Relaxed structures from a DFT study of interstitial H near the interface of amorphous HfO2 on amorphous InGaZn4O7

They can include metastable forms and reference structures, such as a clean host or a free molecule. Learned potentials proposed many of the starting structures, and made any amorphous part.

A periodic cell (Ga22HHf80In22O314Zn88, charge +1), relaxed in HSE06:
527
Lattice="11 11 0 -11 11 0 0 0 26.5684" pbc="T T T"
O -6.636 8.581 0.144
O 4.371 8.618 0.105
O -0.091 18.112 0.545
O 2.934 6.496 0.643
O -0.082 7.121 0.571
O 2.897 17.465 0.656
In 1.518 2.529 0.81
In 1.462 13.493 0.845
O -4.261 8.96 0.938
O 6.756 8.965 0.901
O -1.313 9.496 0.883
O -1.296 20.511 0.877
Zn 0.168 21.796 1.034
Zn -3.68 7.099 1.125
Zn 0.138 10.779 1.061
Zn -3.677 18.1 1.101
O -4.857 5.545 1.324
O -4.849 16.542 1.305
O 1.346 4.479 1.446
Zn 2.845 8.377 1.421
Zn -5.105 12.782 1.43
Zn 5.89 12.778 1.409
Zn -8.169 8.364 1.46
O 1.845 9.969 1.495
O -5.846 10.967 1.541
O 5.139 10.969 1.501
O 1.24 15.449 1.464
O -9.172 9.952 1.571
In -3.042 10.503 1.576
In 7.969 10.502 1.567
O -0.112 1.606 1.985
Zn 4.406 6.034 1.953
O -0.136 12.568 2.021
Zn 4.399 17.042 1.97
Zn -0.852 7.93 2.201
Zn -7.693 11.056 2.176
Zn 3.307 11.063 2.169
Zn -0.838 18.937 2.18
O -3.182 12.424 2.288
O 7.828 12.427 2.273
O -8.36 12.877 2.443
Zn -5.484 9.138 2.544
Zn 5.521 9.158 2.491
O 2.624 12.869 2.465
O -5.58 14.218 2.604
O 5.418 14.203 2.596
Ga -1.686 2.361 2.732
O -2.106 4.122 2.679
Zn -4.086 4.365 2.704
O -2.097 15.113 2.664
Zn -4.075 15.372 2.678
O -2.584 7.234 2.794
Ga -1.697 13.352 2.757
O -2.576 18.236 2.77
O -6.796 7.802 2.889
O 4.217 7.816 2.855
Zn 1.479 5.168 3.202
Zn 1.473 16.162 3.199
O 3.461 5.421 3.599
O -3.955 9.946 3.583
O 7.035 9.954 3.568
O 3.45 16.405 3.601
Zn 0.99 1.843 3.694
O 0.117 6.491 3.668
Zn 0.987 12.844 3.716
In -7.258 14.213 3.722
In 3.744 14.208 3.724
O 0.115 17.502 3.651
O -0.738 9.159 3.924
O -0.756 20.165 3.924
O -7.024 10.576 4.027
O 3.985 10.585 4.019
In -1.956 5.694 4.129
In -1.942 16.691 4.101
O 1.734 3.523 4.42
Zn 8.201 8.649 4.39
Zn -2.792 8.667 4.444
Zn -5.225 11.21 4.407
Zn 5.781 11.241 4.396
O 1.734 14.52 4.426
O -1.037 1.878 4.475
O -1.038 12.874 4.494
O -3.905 4.877 4.626
Ga 3.621 7.057 4.574
O 2.189 8.356 4.591
O -3.889 15.87 4.601
Ga 3.598 18.024 4.622
O 2.176 19.344 4.596
Zn -0.855 10.938 4.717
Zn 10.123 10.944 4.715
Ga 0.406 7.939 4.777
Ga 0.392 18.945 4.77
O -5.987 13.066 5.032
O 5.015 13.087 5.048
O -9.732 11.305 5.091
O 1.279 11.305 5.098
Ga -8.28 10.022 5.172
Ga 2.737 10.034 5.177
Zn -4.631 14.356 5.449
Zn 6.37 14.37 5.506
O -2.708 18.183 5.649
O -2.715 7.184 5.683
O -5.96 7.38 5.707
O 5.056 7.39 5.671
O -0.942 15.949 5.842
Zn 1.045 4.673 5.898
O -0.955 4.954 5.868
Zn 1.059 15.671 5.898
Zn -4.464 17.146 6.041
Zn -1.434 3.051 6.08
Zn -4.474 6.152 6.082
O -2.097 10.418 6.105
O 8.898 10.44 6.123
Zn -1.425 14.054 6.087
O 2.371 6.088 6.235
O 2.39 17.077 6.229
O -4.998 10.829 6.396
O 6.011 10.87 6.387
O 0.089 7.935 6.581
O 0.084 18.927 6.577
Ga 1.183 1.333 6.651
Zn 5.379 8.993 6.707
Ga 1.201 12.343 6.654
O -3.229 13.414 6.717
Zn -5.685 8.952 6.82
Zn -6.332 12.294 6.758
Zn 4.683 12.334 6.788
O 7.775 13.427 6.752
O 0.458 2.978 6.914
O -7.734 9.494 6.892
O 3.301 9.503 6.89
Ga -3.323 11.499 6.935
O 0.473 13.986 6.922
O -5.617 15.518 6.854
O 5.383 15.517 6.907
Ga 7.684 11.52 6.962
In -1.529 6.56 7.335
In -1.519 17.552 7.295
Zn -0.828 20.559 7.346
Zn 3.724 5.302 7.405
Zn -0.82 9.572 7.356
O -8.148 12.119 7.404
O 2.866 12.13 7.415
Zn 1.995 7.673 7.527
Zn 3.731 16.326 7.466
Zn 2.005 18.666 7.546
O 0.113 0.28 7.721
O 0.153 11.275 7.725
O -3.329 16.5 7.948
O -3.347 5.533 8.02
O 6.363 8.338 8.303
O -4.704 8.332 8.41
In -4.388 14.642 8.369
In 6.603 14.683 8.447
Ga -8.347 10.446 8.482
Ga 2.683 10.461 8.487
O -5.743 13.025 8.476
O 5.249 13.052 8.529
Zn 0.627 3.888 8.701
O -1.612 8.395 8.738
O -3.277 11.261 8.74
Zn 0.654 14.894 8.714
O -0.312 16.579 8.726
O -1.63 19.397 8.741
O 2.606 4.143 8.823
O -0.295 5.594 8.756
O 3.513 6.899 8.782
O 7.679 11.27 8.774
O 3.5 17.885 8.769
O 1.498 9.077 8.87
O 2.615 15.154 8.924
O 1.456 20.076 8.87
Zn -7.688 13.351 9.168
Zn 3.333 13.365 9.231
Ga 0.228 0.919 9.45
Zn 4.651 8.361 9.373
Ga 0.295 11.921 9.453
In -4.228 17.449 9.536
In -4.238 6.502 9.627
Zn -6.424 8.311 9.643
O -6.818 10.241 9.615
O 4.223 10.249 9.609
Zn -5.267 11.532 9.593
Zn 5.76 11.552 9.623
O -0.301 2.599 9.823
In -3.3 9.357 9.807
In 7.698 9.361 9.802
O -8.972 11.772 9.817
O -0.278 13.587 9.81
O 2.091 11.773 9.852
O -5.636 15.914 9.977
O 5.375 15.944 10.068
In 3.302 5.499 10.332
In -0.076 8.92 10.258
In -0.118 19.949 10.258
O -0.825 10.874 10.394
O 10.085 10.892 10.406
Zn -2.723 12.358 10.414
O -3.608 14.131 10.359
O 7.381 14.133 10.437
In 3.316 16.559 10.422
Ga -0.692 5.936 10.494
Zn 8.256 12.353 10.508
Ga -0.728 16.927 10.454
O 6.116 7.994 10.769
O -2.54 6.136 10.888
O -4.805 8.063 10.916
O -2.577 17.114 10.861
O -6.94 13.096 10.984
O 0.549 7.149 11.102
O -4.09 11.014 11.062
O 6.891 11.002 11.134
O 4.078 13.119 11.08
O 0.467 18.161 11.08
Zn -5.422 14.323 11.262
Zn 5.577 14.385 11.372
O -2.025 8.895 11.475
In -7.687 11.021 11.504
O -2.086 19.877 11.503
Zn -2.555 4.298 11.646
O -7.287 7.32 11.601
In 3.392 10.983 11.566
Zn -2.575 15.268 11.623
O -0.544 4.577 11.743
O -0.555 15.564 11.703
Zn -0.219 2.647 11.771
Zn -0.226 13.629 11.766
O 2.339 4.592 12.004
O 3.741 6.927 11.967
O 1.672 9.838 12.018
O -9.445 9.912 11.975
O 2.419 15.721 12.141
Zn 2.001 19.041 12.118
Zn 2.069 7.977 12.227
Zn -1.499 10.632 12.239
Zn 9.432 10.598 12.296
O -1.9 12.605 12.284
Ga 5.238 7.944 12.414
O 9.127 12.591 12.36
Zn -8.221 13.714 12.448
Zn 2.735 13.72 12.371
Zn -2.713 7.441 12.536
Zn -2.704 18.363 12.534
Ga -5.847 8.024 12.57
O 4.75 9.678 12.606
O -6.287 9.836 12.638
Zn -4.568 10.78 12.903
O 1.057 12.851 12.949
O 1.03 1.947 13.031
Zn 6.382 10.809 13.007
Zn 0.642 5.433 13.094
O -5.885 14.936 13.067
Zn 0.576 16.467 13.064
O 5.177 15.012 13.205
Zn 3.647 5.301 13.285
O -4.481 7.041 13.388
O 6.486 7.02 13.405
O -7.357 12.055 13.387
O 3.869 11.879 13.489
O -2.853 15.095 13.54
O -2.781 4.148 13.574
Zn -9.927 10.848 13.73
Zn 1.102 10.806 13.74
O 1.439 18.139 13.729
O 1.452 7.1 13.838
O -4.425 12.585 13.758
Zn 3.491 15.965 13.796
O -1.489 6.747 13.915
O -0.781 9.978 13.896
O 6.659 12.638 13.883
Ga -2.713 13.273 13.855
Ga 8.376 13.324 13.931
O -1.445 17.655 13.851
Zn -4.481 5.126 13.953
Zn -4.59 15.99 14.038
O -0.808 20.969 13.966
Zn -0.195 8.125 14.34
O -3.828 9.59 14.261
O 7.219 9.581 14.303
Zn -0.246 19.088 14.342
O 2.954 14.116 14.388
O -6.5 8.124 14.618
Zn -6.938 10.273 14.574
Hf -6.177 13.194 14.597
O -0.069 15.253 14.603
O 2.927 3.19 14.749
O -0.012 4.402 14.68
Zn 4.068 10.234 14.665
Hf 4.864 13.249 14.685
O -8.774 9.694 14.889
Hf 0.927 2.611 15.032
O 4.524 8.305 14.991
O 2.21 9.641 15.007
Hf 1.112 13.653 14.977
O 3.496 5.785 15.081
O -1.379 1.907 15.247
O -1.684 12.554 15.197
Hf -1.724 5.308 15.327
Hf -1.743 16.233 15.307
Hf -2.265 10.367 15.359
Hf 2.579 18.699 15.402
Hf -4.519 7.871 15.493
Hf 6.527 7.861 15.477
Hf 8.79 10.19 15.497
O 3.035 16.724 15.501
O -3.766 5.947 15.604
Hf 2.612 7.581 15.581
O -9.992 11.751 15.592
O 0.999 11.805 15.559
O -3.752 16.901 15.567
O -5.718 14.749 15.866
O -6.252 11.668 15.954
O -2.587 8.406 16.12
O 4.811 11.788 16.064
O 5.049 14.805 16.067
O 0.649 18.909 16.139
O -2.475 19.299 16.135
O 0.621 7.997 16.196
O -2.835 14.774 16.235
O -2.85 3.856 16.268
Hf 3.331 4.391 16.534
O -3.507 11.498 16.514
O 7.694 11.577 16.488
O -0.793 10.04 16.639
O 1.799 14.275 16.798
O -0.711 20.962 16.794
O 1.646 3.257 16.866
Hf -9.649 10.245 16.927
Hf 1.289 10.22 16.869
O -5.646 6.596 17.016
O 5.489 6.703 17.045
O -5.179 9.128 16.977
O 6.084 9.291 16.994
O -1.235 6.074 17.127
O -1.237 16.984 17.073
O 2.41 6.135 17.24
O -8.069 8.761 17.155
Hf 8.797 13.188 17.236
Hf 3.329 15.617 17.198
Hf -2.333 13.095 17.254
Hf -4.447 4.758 17.36
Hf -1.007 8.077 17.419
O 2.921 8.76 17.358
Hf -4.455 15.787 17.351
Hf -5.184 11.091 17.639
Hf -0.795 18.929 17.567
H 1.59 6.269 17.739
Hf 5.951 11.289 17.661
Hf 4.728 8.247 18.065
O -9.106 11.708 18.136
O 1.889 11.665 18.083
O -0.79 14.484 18.06
O -0.801 3.572 18.151
Hf -6.536 7.946 18.188
O -6.389 15.328 18.226
O -0.865 1.068 18.35
O -0.888 12.032 18.302
O 7.181 13.816 18.281
O -3.814 13.952 18.345
O 2.94 17.249 18.362
Hf 0.871 13.276 18.503
O 4.856 15.29 18.538
Hf 0.853 2.325 18.59
O 0.281 9.306 18.653
O -3.349 16.844 18.747
O 0.549 20.206 18.706
O -3.358 5.832 18.758
O -2.301 8.673 18.927
O 4.827 10.088 18.911
O -6.295 9.919 18.973
O 7.49 11.311 19.03
O -3.523 11.356 18.973
O -2.18 19.666 18.956
O -5.949 12.537 19.147
Hf -1.498 5.165 19.233
O 2.281 14.817 19.186
Hf -1.468 16.084 19.16
O 0.127 17.616 19.162
O 0.335 6.658 19.304
O 5.104 12.579 19.27
O 2.138 3.854 19.382
Hf -1.673 10.614 19.573
Hf 9.307 10.64 19.604
O 5.59 7.522 19.797
O -5.42 7.444 19.859
Hf -6.87 14.327 19.965
Hf 4.137 14.267 20.126
Hf 1.766 16.687 20.071
Hf -3.398 7.719 20.318
Hf 7.655 7.678 20.276
Hf -3.825 13.028 20.322
Hf 7.141 13.026 20.312
O -2.444 3.652 20.384
Hf 1.609 5.504 20.447
Hf 1.087 8.725 20.354
O -2.378 14.617 20.409
Hf -6.672 11.07 20.533
O 0.621 12.957 20.507
Hf 1.135 19.944 20.549
O 0.478 2.079 20.59
O 2.673 7.393 20.626
O 2.408 10.243 20.576
Hf 4.356 11.011 20.576
O -8.622 10.477 20.658
O -0.092 15.632 20.745
O 2.676 18.584 20.67
O -0.247 4.702 20.927
O -2.048 12.114 20.854
O 8.895 12.145 20.892
O -2.06 17.374 20.929
O -2.09 6.449 20.985
O -0.142 10.286 21.049
O -5.158 14.489 21.022
O -7.701 12.805 21.078
O -0.19 21.424 21.065
O 3.283 12.654 21.179
O 5.843 14.43 21.158
O 3.486 15.988 21.207
O 3.485 4.904 21.313
O -2.697 9.524 21.283
O 8.302 9.525 21.292
O -4.89 11.56 21.419
O 6.136 11.534 21.459
Hf -0.981 13.717 21.55
Hf -1.153 2.779 21.663
Hf -6.369 7.42 21.691
Hf 4.645 7.357 21.653
O 4.721 9.428 21.838
Hf 1.546 11.663 21.842
O -6.345 9.484 21.871
Hf -9.444 11.928 21.878
O -0.004 7.904 22.034
O 6.693 7.943 22.136
O -0.105 18.97 22.052
O -4.352 8.026 22.188
O 1.33 16.924 22.314
Hf -0.841 16.86 22.449
O 1.338 5.806 22.492
O -5.293 5.91 22.639
O 5.678 5.88 22.636
Hf -0.946 5.962 22.63
Hf 6.608 9.996 22.677
Hf -4.491 10.074 22.72
O -3.269 13.487 22.653
O 7.827 13.583 22.713
Hf -1.16 9.815 22.83
O 1.623 3.071 22.908
Hf 9.887 9.885 22.877
O -0.19 12.128 22.929
Hf -4.513 15.061 22.94
O -9.496 9.668 22.953
O 1.588 9.694 23.022
O 1.662 14.243 22.959
Hf 6.462 15.088 23.012
O -0.19 1.126 23.052
Hf 2.87 15.674 23.148
Hf 2.873 4.486 23.241
O -0.776 14.91 23.192
O -0.782 3.957 23.323
O 3.553 7.378 23.369
O -2.782 16.48 23.42
O 3.508 18.26 23.369
O -2.821 5.468 23.49
Hf 1.533 7.674 23.482
Hf 1.459 18.666 23.478
O -2.756 10.817 23.582
O 8.255 10.901 23.558
O -6.396 14.418 23.627
O -2.105 8.111 23.699
O -8.447 11.863 23.696
O 4.547 14.503 23.651
O 2.321 11.975 23.775
O -2.214 19.306 23.803
Hf -3.966 7.096 24.101
Hf -3.921 18.075 24.089
O -5.305 11.567 24.23
O 5.686 11.633 24.257
O -0.052 6.704 24.542
O -4.962 8.904 24.515
O 6.038 8.904 24.474
Hf 0.485 13.449 24.487
O -0.112 17.719 24.482
Hf 0.393 2.494 24.559
Hf -3.277 12.486 24.637
O -0.288 9.66 24.731
Hf 7.681 12.49 24.661
O -0.237 20.673 24.766
O 2.464 5.668 24.862
Hf -9.173 10.43 24.925
Hf -6.925 12.816 24.87
Hf 4.01 12.878 24.858
Zn -1.917 15.129 24.891
O 2.367 16.694 24.857
Zn -1.955 4.121 25.007
Hf 1.797 10.416 25.002
O -3.858 14.559 24.95
O 7.107 14.563 25.007
O -1.5 13.07 25.09
O -1.543 2.096 25.207
O -5.459 6.111 25.248
O 5.572 6.113 25.245
O 2.08 8.391 25.305
O 2.14 19.441 25.256
O 2.356 2.928 25.464
Hf 3.896 7.165 25.453
Hf 3.84 18.144 25.483
O 2.332 13.91 25.578
Hf -1.173 8.094 25.665
O 3.62 11.013 25.746
O -0.081 15.098 25.723
Hf -1.198 19.105 25.652
O -0.066 4.121 25.818
O -7.372 11.008 25.816
O -2.863 7.052 25.906
O -2.843 17.984 25.899
O 0.837 0.895 26.014
Hf 5.527 10.184 26.05
O 0.781 11.867 26.043
Hf -5.475 10.153 26.109
O -3.759 11.38 26.313
O 7.241 11.381 26.321
Zn -5.111 15.392 26.255
Zn 5.833 15.395 26.29
Hf 1.08 5.671 26.409
O -5.93 13.601 26.397
O 5.022 13.604 26.397
Hf 1.021 16.617 26.413
